Relaxed structures from a DFT study of C2H5 adsorbed on Si-terminated NiSi2(111)

They can include metastable forms and reference structures, such as a clean host or a free molecule. Learned potentials proposed many of the starting structures, and made any amorphous part.

A slab (C2H5Ni36Si72), relaxed in rev-vdW-DF2 with the first 54 atoms held:
115
Lattice="11.5344 0 0 -5.7672 9.9891 0 0 0 27.5" pbc="T T F"
Si 0 2.22 6
Si 3.845 2.22 6
Si 7.69 2.22 6
Si -1.922 5.55 6
Si 1.922 5.55 6
Si 5.767 5.55 6
Si -3.845 8.879 6
Si 0 8.879 6
Si 3.845 8.879 6
Ni 1.922 1.11 6.785
Ni 5.767 1.11 6.785
Ni 9.612 1.11 6.785
Ni 0 4.44 6.785
Ni 3.845 4.44 6.785
Ni 7.69 4.44 6.785
Ni -1.922 7.769 6.785
Ni 1.922 7.769 6.785
Ni 5.767 7.769 6.785
Si 0 0 7.57
Si 3.845 0 7.57
Si 7.69 0 7.57
Si -1.922 3.33 7.57
Si 1.922 3.33 7.57
Si 5.767 3.33 7.57
Si -3.845 6.659 7.57
Si 0 6.659 7.57
Si 3.845 6.659 7.57
Si 1.922 1.11 9.139
Si 5.767 1.11 9.139
Si 9.612 1.11 9.139
Si 0 4.44 9.139
Si 3.845 4.44 9.139
Si 7.69 4.44 9.139
Si -1.922 7.769 9.139
Si 1.922 7.769 9.139
Si 5.767 7.769 9.139
Ni 0 0 9.924
Ni 3.845 0 9.924
Ni 7.69 0 9.924
Ni -1.922 3.33 9.924
Ni 1.922 3.33 9.924
Ni 5.767 3.33 9.924
Ni -3.845 6.659 9.924
Ni 0 6.659 9.924
Ni 3.845 6.659 9.924
Si 0 2.22 10.709
Si 3.845 2.22 10.709
Si 7.69 2.22 10.709
Si -1.922 5.55 10.709
Si 1.922 5.55 10.709
Si 5.767 5.55 10.709
Si -3.845 8.879 10.709
Si 0 8.879 10.709
Si 3.845 8.879 10.709
Si -1.889 3.312 12.273
Si 1.956 3.311 12.277
Si 5.801 3.312 12.273
Si -3.811 6.641 12.278
Si 0.032 6.639 12.273
Si 3.879 6.638 12.273
Si -5.732 9.97 12.274
Si -1.891 9.969 12.274
Si 1.956 9.967 12.263
Ni 0.032 2.199 13.061
Ni 3.885 2.198 13.061
Ni 7.725 2.189 13.053
Ni -1.887 5.529 13.067
Ni 1.958 5.533 13.063
Ni 5.804 5.529 13.068
Ni -3.809 8.859 13.068
Ni 0.041 8.861 13.056
Ni 3.876 8.86 13.056
Si 7.728 4.411 13.829
Si -1.881 7.748 13.838
Si 5.803 7.749 13.837
Si 1.961 1.091 13.852
Si 5.806 1.086 13.853
Si 9.649 1.086 13.852
Si 0.04 4.418 13.853
Si 3.882 4.417 13.854
Si 1.961 7.749 13.854
Si 0.05 2.188 15.444
Si 3.907 2.189 15.445
Si 7.746 2.184 15.429
Si 1.979 5.525 15.446
Si 0.056 8.847 15.433
Si 3.9 8.847 15.433
Si -1.867 5.519 15.467
Si 5.826 5.519 15.469
Si -3.788 8.851 15.471
Ni 7.747 4.389 16.108
Ni -1.858 7.744 16.122
Ni 5.815 7.746 16.122
Ni 1.979 1.09 16.158
Ni 5.826 1.075 16.162
Ni 9.665 1.076 16.161
Ni 0.062 4.407 16.159
Ni 3.896 4.407 16.161
Ni 1.979 7.741 16.165
Si -1.879 3.303 16.889
Si 1.978 3.301 16.87
Si 5.836 3.303 16.89
Si -3.788 6.619 16.928
Si 0.044 6.636 16.892
Si 3.912 6.637 16.893
Si -5.712 9.948 16.888
Si -1.867 9.947 16.887
Si 1.978 9.959 16.862
C 7.738 6.511 18.831
H -2.913 5.899 19.092
H 6.848 5.908 19.087
H -4.677 8.445 19.337
H -2.898 8.437 19.341
C -3.791 7.839 19.584
H -3.795 7.672 20.671

A slab (C2H5Ni36Si72), relaxed in rev-vdW-DF2 with the first 54 atoms held:
115
Lattice="11.5344 0 0 -5.7672 9.9891 0 0 0 27.5" pbc="T T F"
Si 0 2.22 6
Si 3.845 2.22 6
Si 7.69 2.22 6
Si -1.922 5.55 6
Si 1.922 5.55 6
Si 5.767 5.55 6
Si -3.845 8.879 6
Si 0 8.879 6
Si 3.845 8.879 6
Ni 1.922 1.11 6.785
Ni 5.767 1.11 6.785
Ni 9.612 1.11 6.785
Ni 0 4.44 6.785
Ni 3.845 4.44 6.785
Ni 7.69 4.44 6.785
Ni -1.922 7.769 6.785
Ni 1.922 7.769 6.785
Ni 5.767 7.769 6.785
Si 0 0 7.57
Si 3.845 0 7.57
Si 7.69 0 7.57
Si -1.922 3.33 7.57
Si 1.922 3.33 7.57
Si 5.767 3.33 7.57
Si -3.845 6.659 7.57
Si 0 6.659 7.57
Si 3.845 6.659 7.57
Si 1.922 1.11 9.139
Si 5.767 1.11 9.139
Si 9.612 1.11 9.139
Si 0 4.44 9.139
Si 3.845 4.44 9.139
Si 7.69 4.44 9.139
Si -1.922 7.769 9.139
Si 1.922 7.769 9.139
Si 5.767 7.769 9.139
Ni 0 0 9.924
Ni 3.845 0 9.924
Ni 7.69 0 9.924
Ni -1.922 3.33 9.924
Ni 1.922 3.33 9.924
Ni 5.767 3.33 9.924
Ni -3.845 6.659 9.924
Ni 0 6.659 9.924
Ni 3.845 6.659 9.924
Si 0 2.22 10.709
Si 3.845 2.22 10.709
Si 7.69 2.22 10.709
Si -1.922 5.55 10.709
Si 1.922 5.55 10.709
Si 5.767 5.55 10.709
Si -3.845 8.879 10.709
Si 0 8.879 10.709
Si 3.845 8.879 10.709
Si -1.888 3.312 12.273
Si 1.956 3.31 12.277
Si 5.801 3.312 12.274
Si -3.812 6.64 12.278
Si 0.032 6.64 12.273
Si 3.879 6.638 12.274
Si -5.731 9.97 12.273
Si -1.89 9.969 12.273
Si 1.958 9.971 12.263
Ni 0.032 2.197 13.063
Ni 3.884 2.196 13.061
Ni 7.726 2.194 13.056
Ni -1.887 5.529 13.067
Ni 1.957 5.532 13.061
Ni 5.803 5.529 13.068
Ni -3.808 8.858 13.068
Ni 0.045 8.864 13.053
Ni 3.877 8.861 13.056
Si 7.729 4.414 13.838
Si 5.803 7.749 13.837
Si -1.878 7.751 13.829
Si 1.96 1.089 13.854
Si 5.807 1.088 13.853
Si 9.649 1.087 13.854
Si 0.039 4.416 13.853
Si 3.88 4.416 13.852
Si 1.962 7.749 13.852
Si 0.05 2.183 15.446
Si 3.903 2.182 15.445
Si 7.746 2.188 15.433
Si 1.975 5.522 15.444
Si 0.06 8.849 15.429
Si 3.901 8.847 15.433
Si -1.868 5.518 15.467
Si 5.82 5.515 15.471
Si -3.789 8.844 15.469
Ni 7.744 4.396 16.123
Ni -1.85 7.745 16.108
Ni 5.812 7.74 16.122
Ni 1.977 1.082 16.161
Ni 5.827 1.076 16.162
Ni 9.665 1.076 16.165
Ni 0.06 4.402 16.159
Ni 3.89 4.401 16.158
Ni 1.979 7.74 16.162
Si -1.88 3.304 16.892
Si 1.976 3.296 16.87
Si 5.831 3.303 16.888
Si -3.78 6.631 16.928
Si 0.045 6.636 16.889
Si 3.908 6.632 16.888
Si -5.714 9.942 16.893
Si -1.865 9.943 16.89
Si 1.977 9.956 16.862
C -3.688 6.691 18.831
H -2.719 6.225 19.089
H -3.602 7.762 19.088
H 6.614 4.959 19.338
H 5.731 6.504 19.345
C 6.696 6.029 19.586
H 6.845 6.11 20.673
